Relaxed structures from a DFT study of an adatom of Cu on free-standing monolayer 1T-PtSe2

They can include metastable forms and reference structures, such as a clean host or a free molecule. Learned potentials proposed many of the starting structures, and made any amorphous part.

A slab (CuPt25Se50, charge -1), relaxed in HSE06:
76
Lattice="18.4601 0 0 -9.23 15.9869 0 0 0 19" pbc="T T F"
Se 12.553 1.279 7.619
Se 5.514 1.081 7.949
Se 9.16 1.079 7.892
Se 14.781 4.246 7.911
Se 7.333 4.293 7.931
Se 11.029 4.318 7.892
Se -1.833 7.45 7.939
Se 9.206 7.474 7.949
Se 12.914 7.467 7.942
Se 0.016 10.652 7.939
Se -1.855 13.86 7.942
Se 1.868 13.853 7.911
Se 1.811 1.042 8.036
Se 16.711 0.986 8.018
Se 0.01 4.242 7.982
Se 3.665 4.263 7.982
Se 1.849 7.459 7.967
Se 5.525 7.485 7.982
Se -3.686 10.655 7.957
Se 3.716 10.66 7.982
Se 7.388 10.7 8.036
Se 11.08 10.672 8.021
Se -5.547 13.845 8.021
Se 5.656 13.812 8.018
Se 9.256 13.841 8.133
Pt 14.661 0.062 8.955
Pt 7.363 0.006 9.24
Pt 11.029 0.04 9.157
Pt 9.198 3.216 9.192
Pt 12.864 3.218 9.156
Pt 16.619 3.165 9.248
Pt 11.061 6.41 9.24
Pt 14.769 6.378 9.224
Pt -1.833 9.585 9.244
Pt 0.015 12.797 9.224
Pt 3.723 12.802 9.248
Pt 1.837 3.19 9.308
Pt 5.521 3.205 9.263
Pt -0.001 6.386 9.262
Pt 3.684 6.4 9.28
Pt 7.369 6.406 9.263
Pt -5.52 9.58 9.275
Pt 1.853 9.598 9.262
Pt 5.541 9.604 9.308
Pt 9.243 9.585 9.303
Pt -3.672 12.78 9.275
Pt -5.525 15.98 9.303
Pt -7.348 12.769 9.376
Pt 7.44 12.768 9.444
Pt -9.183 15.95 9.444
Se 14.699 2.087 10.416
Se 3.696 15.003 10.416
Se 7.384 2.139 10.53
Se 11.045 2.15 10.456
Se -1.863 5.318 10.54
Se 9.224 5.326 10.53
Se 12.92 5.327 10.527
Se -3.67 8.501 10.545
Se -1.813 11.717 10.545
Se 1.847 11.745 10.541
Se 0.001 14.925 10.528
Se 3.702 2.13 10.596
Se -0.021 2.151 10.629
Se 1.839 5.336 10.586
Se 5.532 5.333 10.576
Se 0.002 8.525 10.555
Se 3.682 8.53 10.586
Se 7.391 8.52 10.596
Se 11.1 8.519 10.589
Se -5.471 11.686 10.617
Se 5.511 11.732 10.629
Se -3.673 14.905 10.589
Se 9.296 11.653 10.692
Se -7.289 14.9 10.692
Se 7.931 14.605 11.097
Cu 5.96 15.741 11.381

A slab (CuPt25Se50, charge -2, net moment 1 μB), relaxed in HSE06:
76
Lattice="18.4601 0 0 -9.23 15.9869 0 0 0 19" pbc="T T F"
Pt 0 0.214 8.027
Se 2.192 1.116 8.016
Se 16.269 1.116 8.017
Se 9.231 13.782 8.118
Se 0 4.188 8.178
Se 3.737 4.24 8.188
Se 14.724 4.24 8.188
Se 7.404 4.254 8.246
Se 11.056 4.254 8.246
Se -1.857 7.43 8.176
Se 1.858 7.43 8.176
Se 5.562 7.446 8.199
Se 12.898 7.446 8.198
Se 9.23 7.459 8.231
Se 0.001 10.644 8.204
Se -3.695 10.651 8.214
Se 3.696 10.651 8.215
Se 7.394 10.667 8.206
Se 11.067 10.667 8.206
Se 5.597 1.048 8.25
Se 12.864 1.048 8.25
Se 9.231 1.061 8.267
Se -1.837 13.849 8.263
Se 1.838 13.849 8.263
Se -5.515 13.857 8.26
Se 5.516 13.857 8.26
Pt 1.867 3.152 9.474
Pt 5.551 3.183 9.538
Pt 12.909 3.183 9.538
Pt 16.594 3.152 9.474
Pt 0 6.35 9.463
Pt 3.698 6.374 9.491
Pt 7.389 6.393 9.533
Pt 11.072 6.393 9.533
Pt 14.762 6.374 9.49
Pt -1.845 9.56 9.495
Pt 1.846 9.56 9.495
Pt 5.543 9.588 9.508
Pt 9.23 9.61 9.52
Pt 12.918 9.588 9.508
Pt -7.385 12.818 9.523
Pt 0.001 12.756 9.549
Pt 7.386 12.818 9.523
Pt 9.23 3.189 9.567
Pt -3.684 12.767 9.551
Pt 3.685 12.767 9.551
Pt -5.481 15.964 9.564
Pt -1.826 15.962 9.584
Pt 1.827 15.962 9.584
Pt 5.482 15.965 9.564
Cu 9.231 15.968 10.719
Se 3.691 2.124 10.82
Se 14.769 2.124 10.819
Se -1.841 5.303 10.772
Se 1.841 5.303 10.772
Se 5.529 5.328 10.821
Se 12.932 5.328 10.821
Se -3.685 8.504 10.802
Se 0 8.476 10.78
Se 3.686 8.504 10.802
Se 7.382 8.537 10.819
Se 11.079 8.537 10.819
Se -5.534 11.699 10.832
Se -1.838 11.666 10.834
Se 1.84 11.667 10.834
Se 5.535 11.699 10.832
Se 9.23 11.758 10.803
Se 7.385 2.118 10.871
Se 11.075 2.118 10.871
Se 0 2.329 10.915
Se 9.23 5.335 10.854
Se -3.649 14.869 10.898
Se 0 14.863 10.895
Se 3.651 14.869 10.898
Se -7.182 14.821 10.984
Se 7.184 14.821 10.984

A slab (CuPt25Se50, charge +1), relaxed in rev-vdW-DF2:
76
Lattice="18.5935 0 0 -9.2967 16.1024 0 0 0 19" pbc="T T F"
Se 1.851 1.061 7.601
Se 5.578 1.062 7.583
Se 9.306 1.061 7.6
Se 12.976 1.096 7.553
Se 16.774 1.097 7.554
Se -0.016 4.292 7.601
Se 3.714 4.291 7.562
Se 7.442 4.291 7.562
Se 11.172 4.293 7.6
Se 14.875 4.287 7.619
Se -1.868 7.515 7.611
Se 1.849 7.52 7.583
Se 5.578 7.519 7.562
Se 9.307 7.52 7.583
Se 13.024 7.515 7.611
Se -3.719 10.735 7.618
Se -0.005 10.742 7.61
Se 3.712 10.749 7.6
Se 7.444 10.749 7.6
Se 11.161 10.742 7.611
Se -5.581 13.948 7.611
Se -1.856 13.948 7.61
Se 5.578 13.909 7.553
Se 1.866 13.959 7.618
Se 9.291 13.959 7.618
Pt 14.875 0 8.781
Pt 0.012 0.02 8.938
Pt 3.72 0.001 8.921
Pt 7.436 0.001 8.921
Pt 11.145 0.02 8.937
Pt -1.836 3.22 8.938
Pt 1.868 3.225 8.903
Pt 5.578 3.221 8.891
Pt 9.288 3.225 8.902
Pt 12.992 3.22 8.937
Pt -3.718 6.438 8.943
Pt 0.002 6.442 8.921
Pt 3.72 6.44 8.891
Pt 7.437 6.44 8.891
Pt 11.155 6.442 8.921
Pt -5.578 9.661 8.939
Pt -1.859 9.661 8.939
Pt 1.86 9.659 8.92
Pt 5.578 9.651 8.902
Pt 9.297 9.659 8.921
Pt -7.44 12.883 8.943
Pt -3.718 12.882 8.939
Pt 0.003 12.883 8.942
Pt 3.731 12.862 8.937
Pt 7.426 12.862 8.937
Se 14.874 2.118 10.243
Se 3.726 2.16 10.23
Se 7.431 2.16 10.23
Se 1.875 5.367 10.23
Se 5.578 5.367 10.212
Se 9.282 5.367 10.23
Se 0.01 8.583 10.25
Se 3.727 8.575 10.229
Se 7.43 8.575 10.23
Se 3.744 15.044 10.243
Se 7.413 15.043 10.243
Se 0.023 2.16 10.259
Se 11.134 2.16 10.258
Se -1.849 5.367 10.266
Se 13.006 5.367 10.265
Se -3.718 8.585 10.266
Se 11.147 8.582 10.25
Se -5.58 11.81 10.266
Se -1.857 11.81 10.265
Se 1.864 11.8 10.265
Se 5.578 11.782 10.258
Se 9.292 11.8 10.265
Se -7.433 15.037 10.266
Se -3.718 15.04 10.25
Se -0.004 15.037 10.265
Cu 14.875 -0.001 11.447

A slab (CuPt25Se50, net moment 1 μB), relaxed in rev-vdW-DF2:
76
Lattice="18.5935 0 0 -9.2967 16.1024 0 0 0 19" pbc="T T F"
Se 12.824 1.184 7.644
Se 5.559 1.079 7.818
Se 9.263 1.078 7.788
Se 3.693 4.292 7.841
Se 7.404 4.313 7.8
Se 11.136 4.32 7.79
Se 14.886 4.275 7.823
Se -1.856 7.508 7.839
Se 1.853 7.518 7.846
Se 5.566 7.537 7.841
Se 9.282 7.528 7.818
Se 13.016 7.518 7.83
Se -3.716 10.733 7.849
Se 0.006 10.735 7.839
Se -1.863 13.953 7.829
Se 1.881 13.954 7.822
Se 16.811 1.024 7.878
Se 1.814 1.051 7.897
Se -0.005 4.278 7.865
Se 3.729 10.747 7.866
Se 7.434 10.786 7.898
Se 11.159 10.751 7.885
Se -5.591 13.944 7.884
Se 5.659 13.913 7.878
Se 9.302 13.952 7.986
Pt 14.782 0.054 8.907
Pt 7.426 0.005 9.14
Pt 11.129 0.034 9.105
Pt 5.564 3.226 9.148
Pt 9.272 3.234 9.106
Pt 12.972 3.226 9.107
Pt 7.425 6.45 9.148
Pt 11.145 6.448 9.14
Pt -1.848 3.199 9.175
Pt 1.852 3.217 9.194
Pt -0.003 6.436 9.172
Pt 3.712 6.445 9.165
Pt 14.874 6.428 9.151
Pt -5.569 9.653 9.179
Pt -1.853 9.657 9.165
Pt 1.862 9.666 9.172
Pt 5.577 9.67 9.194
Pt 9.301 9.657 9.186
Pt -3.707 12.877 9.178
Pt 0.01 12.889 9.151
Pt 3.743 12.883 9.175
Pt -5.572 16.101 9.186
Pt -7.416 12.869 9.256
Pt 7.467 12.871 9.322
Pt -9.272 16.081 9.321
Se 14.838 2.1 10.418
Se 11.122 2.166 10.434
Se 3.74 15.084 10.417
Se 3.728 2.151 10.5
Se 7.433 2.158 10.453
Se -1.87 5.36 10.49
Se 1.861 5.372 10.501
Se 5.574 5.369 10.48
Se 9.285 5.365 10.454
Se 13.005 5.357 10.466
Se -3.709 8.569 10.487
Se 0.003 8.586 10.492
Se 3.715 8.584 10.501
Se 7.438 8.578 10.5
Se 11.162 8.571 10.496
Se -5.535 11.783 10.533
Se -1.838 11.809 10.486
Se 1.86 11.822 10.49
Se -3.701 15.031 10.496
Se 0.004 15.043 10.465
Se -0.007 2.169 10.556
Se 9.34 11.745 10.587
Se 5.555 11.803 10.557
Se -7.361 15.023 10.587
Se 7.923 14.749 10.999
Cu 5.972 15.876 11.356

A slab (CuPt25Se50, charge -1), relaxed in rev-vdW-DF2:
76
Lattice="18.5935 0 0 -9.2967 16.1024 0 0 0 19" pbc="T T F"
Se 0 4.243 7.934
Se 9.296 13.906 7.949
Se 2.235 1.008 7.966
Se 16.359 1.007 7.968
Se 3.818 4.306 8.022
Se 14.776 4.305 8.023
Se -1.883 7.514 8.009
Se 1.883 7.514 8.009
Se 7.473 4.304 8.106
Se 11.121 4.304 8.106
Se 5.606 7.535 8.055
Se 9.297 7.549 8.078
Se 12.987 7.535 8.055
Se 0 10.743 8.098
Se -3.716 10.761 8.103
Se 3.716 10.761 8.103
Se 7.443 10.798 8.077
Se 11.151 10.798 8.077
Se 5.646 1.052 8.162
Se 9.297 1.077 8.162
Se 12.948 1.052 8.162
Se -5.519 13.98 8.189
Se -1.845 13.955 8.189
Se 1.845 13.955 8.189
Se 5.519 13.98 8.189
Pt 0.001 0.23 8.448
Pt 1.937 3.185 9.253
Pt 16.657 3.184 9.254
Pt 0 6.401 9.284
Pt 5.612 3.231 9.43
Pt 12.981 3.231 9.43
Pt 3.735 6.442 9.355
Pt 14.858 6.442 9.355
Pt 7.448 6.469 9.407
Pt 11.145 6.469 9.407
Pt -1.858 9.636 9.392
Pt 1.858 9.636 9.392
Pt -5.587 9.682 9.397
Pt 5.587 9.682 9.397
Pt 9.297 9.711 9.398
Pt -7.425 12.932 9.438
Pt 7.425 12.932 9.439
Pt 9.297 3.234 9.468
Pt -3.697 12.865 9.502
Pt 0 12.852 9.494
Pt 3.696 12.865 9.502
Pt -1.827 16.091 9.521
Pt 1.827 16.091 9.521
Pt -5.473 16.087 9.552
Pt 5.473 16.087 9.553
Se 0 1.949 10.253
Se -1.842 5.328 10.607
Se 1.842 5.328 10.607
Se 3.728 2.198 10.738
Se 14.866 2.199 10.739
Se 5.58 5.397 10.72
Se 13.014 5.397 10.72
Se 0 8.51 10.669
Se -3.722 8.571 10.704
Se 3.722 8.571 10.704
Se 7.445 8.622 10.72
Se 11.148 8.622 10.72
Se 9.297 11.869 10.727
Se 7.446 2.164 10.809
Se 11.148 2.164 10.809
Se 9.297 5.406 10.758
Se -1.847 11.736 10.794
Se 1.847 11.736 10.794
Se -5.589 11.785 10.77
Se 5.589 11.785 10.77
Se -3.631 14.979 10.896
Se 0 14.985 10.859
Se 3.631 14.979 10.897
Cu 9.297 15.606 10.964
Se -7.115 14.858 11.065
Se 7.115 14.858 11.066

A slab (CuPt25Se50, charge -2, net moment 1 μB), relaxed in rev-vdW-DF2:
76
Lattice="18.5935 0 0 -9.2967 16.1024 0 0 0 19" pbc="T T F"
Pt 0.001 0.216 8.021
Se 2.192 1.14 7.985
Se 16.403 1.137 7.987
Se 9.296 13.89 8.087
Se 5.635 1.073 8.235
Se 12.959 1.072 8.236
Se 0 4.224 8.167
Se 3.756 4.283 8.179
Se 7.456 4.302 8.234
Se 11.138 4.302 8.234
Se 14.838 4.282 8.178
Se -1.869 7.498 8.168
Se 1.869 7.498 8.168
Se 5.6 7.519 8.191
Se 9.297 7.534 8.222
Se 12.994 7.519 8.191
Se -3.723 10.746 8.207
Se 0 10.735 8.199
Se 3.723 10.746 8.208
Se 7.446 10.768 8.198
Se 11.147 10.768 8.197
Se -5.558 13.975 8.244
Se 5.558 13.976 8.246
Se 9.297 1.083 8.256
Se -1.852 13.964 8.253
Se 1.852 13.964 8.254
Pt 1.872 3.176 9.49
Pt 5.59 3.222 9.548
Pt 13.004 3.222 9.548
Pt 16.722 3.175 9.489
Pt 0 6.411 9.478
Pt 3.723 6.434 9.505
Pt 14.871 6.434 9.505
Pt 7.442 6.457 9.546
Pt 11.152 6.457 9.546
Pt -1.858 9.644 9.511
Pt 1.858 9.644 9.512
Pt -5.583 9.676 9.524
Pt 5.583 9.676 9.525
Pt 9.297 9.699 9.534
Pt -7.446 12.938 9.531
Pt 7.446 12.938 9.532
Pt 9.297 3.229 9.577
Pt -3.714 12.878 9.563
Pt 0 12.864 9.564
Pt 3.713 12.878 9.564
Pt -5.529 16.1 9.569
Pt -1.842 16.095 9.595
Pt 1.842 16.095 9.596
Pt 5.529 16.1 9.571
Cu 0 0 10.708
Se -1.851 5.351 10.81
Se 1.851 5.352 10.81
Se -3.711 8.579 10.84
Se 0 8.552 10.821
Se 3.711 8.579 10.841
Se 9.297 11.866 10.84
Se 3.718 2.152 10.855
Se 7.437 2.151 10.903
Se 11.156 2.151 10.904
Se 14.876 2.153 10.855
Se 5.569 5.382 10.856
Se 9.297 5.39 10.888
Se 13.025 5.381 10.855
Se 7.437 8.617 10.856
Se 11.157 8.617 10.855
Se -5.575 11.806 10.872
Se -1.855 11.77 10.872
Se 1.855 11.77 10.872
Se 5.575 11.806 10.873
Se -3.68 14.994 10.934
Se 0 14.99 10.929
Se 3.68 14.993 10.935
Se 0 2.339 10.96
Se -7.257 14.965 11.014
Se 7.258 14.965 11.015
